Relaxed structures: In0.6875Al0.3125Sb/In0.9375Al0.0625As0.125Sb0.875 on InSb(001)

Each layer is strained to the substrate's lattice, and an alloy is one quasirandom cell.

Bulk In0.9375Al0.0625As0.125Sb0.875, strained in its (001) plane (1 Al, 2 As, 15 In and 14 Sb atoms), relaxed in r2SCAN+rVV10:
32
Lattice="9.2306 0 0 0 9.2306 0 0 0 12.721" pbc="T T T"
In 9.221 4.529 0.741
In 0.074 0.076 0.819
In 4.631 4.626 0.82
In 4.532 9.225 0.897
As 2.287 0.015 2.356
Sb 2.292 4.6 2.369
Sb 6.944 4.689 2.434
Sb 6.936 9.162 2.425
In 2.307 2.208 3.889
Al 6.935 6.933 3.946
In 2.293 7.021 3.871
In 6.921 2.305 3.968
Sb 0.019 2.292 5.536
Sb 4.595 2.292 5.538
Sb 4.684 6.941 5.461
Sb 9.159 6.941 5.458
In 4.617 4.621 7.131
In 9.229 4.636 7.106
In 9.216 9.212 7.132
In 4.631 9.226 7.157
Sb 2.292 0.011 8.75
Sb 2.292 4.603 8.746
Sb 6.94 0.02 8.778
Sb 6.94 4.595 8.774
In 2.302 6.92 10.331
In 2.212 2.308 10.423
In 6.929 6.934 10.364
In 7.024 2.293 10.453
As 0.011 2.287 11.982
Sb 4.611 2.291 11.971
Sb 0.017 6.935 11.961
Sb 4.598 6.943 11.952

A superlattice of the two layers (8 Al, 3 As, 40 In and 45 Sb atoms), relaxed in r2SCAN:
96
Lattice="9.2306 0 0 0 9.2306 0 0 0 37.9392" pbc="T T T"
In 0.016 4.638 0.699
In 4.599 4.649 0.673
Al 4.627 9.202 0.744
In 9.216 9.212 0.812
Sb 6.807 0.004 2.319
Sb 2.315 4.639 2.322
Sb 6.915 4.607 2.287
Sb 2.419 9.204 2.3
In 2.35 2.308 3.921
In 6.88 2.323 3.948
In 6.883 6.904 3.91
In 2.349 6.921 3.97
Sb 0.005 2.303 5.514
Sb 9.208 6.926 5.499
Sb 4.608 2.401 5.635
Sb 4.641 6.827 5.616
In 9.21 4.626 7.14
In 4.635 9.218 7.14
In 9.206 9.219 7.128
Al 4.63 4.628 7.156
Sb 6.827 4.613 8.736
Sb 2.398 4.703 8.66
Sb 2.303 9.144 8.719
Sb 6.923 0.003 8.795
In 2.339 2.32 10.209
Al 6.889 2.314 10.205
Al 2.337 6.913 10.205
Al 6.894 6.917 10.201
Sb 9.228 6.894 11.59
Sb 9.137 2.335 11.664
Sb 4.619 6.996 11.696
Sb 4.708 2.233 11.776
In 9.216 9.213 13.222
In 4.646 4.633 13.299
In 9.196 4.633 13.294
Al 4.631 9.213 13.258
Sb 2.386 0.012 14.755
Sb 6.844 9.211 14.789
Sb 2.304 4.601 14.868
Sb 6.923 4.63 14.961
In 2.321 6.952 16.416
In 6.908 2.246 16.488
In 2.322 2.277 16.473
In 6.91 6.983 16.517
Sb 0.004 2.259 18.103
Sb 4.61 2.277 18.131
Sb 0.034 6.971 18.068
Sb 4.58 6.954 18.096
In 9.22 4.634 19.646
In 4.625 4.633 19.682
In 0.085 9.21 19.788
In 4.528 9.212 19.785
Sb 2.3 4.615 21.259
Sb 6.929 4.713 21.32
Sb 6.918 9.137 21.338
As 2.31 9.221 21.286
In 2.305 2.213 22.776
In 6.924 2.31 22.84
In 2.319 7.009 22.8
Al 6.913 6.927 22.868
Sb 9.159 6.938 24.348
Sb 0.015 2.293 24.418
Sb 4.6 2.295 24.42
Sb 4.689 6.937 24.4
In 4.619 4.607 26.035
In 9.228 4.634 25.992
In 9.216 9.213 26.019
In 4.634 0.01 26.062
Sb 2.288 0.015 27.646
Sb 2.287 4.599 27.632
Sb 6.948 0.024 27.676
Sb 6.946 4.592 27.663
In 2.298 6.915 29.217
In 2.208 2.314 29.314
In 7.033 2.301 29.344
In 6.935 6.929 29.251
Sb 4.613 2.302 30.849
Sb 4.599 6.936 30.831
As 0.012 2.303 30.876
Sb 0.018 6.921 30.856
In 0.074 0.08 32.402
In 9.224 4.527 32.387
In 4.631 4.627 32.432
In 4.536 9.228 32.476
As 2.288 0.019 33.921
Sb 2.307 4.596 34.003
Sb 6.939 9.168 33.999
Sb 6.929 4.684 34.07
In 2.327 2.178 35.491
Al 6.93 6.96 35.536
In 2.295 7.051 35.456
In 6.905 2.28 35.584
Sb 4.681 7.043 37.049
Sb 9.16 6.966 37.034
Sb 0.027 2.271 37.118
Sb 4.59 2.193 37.182
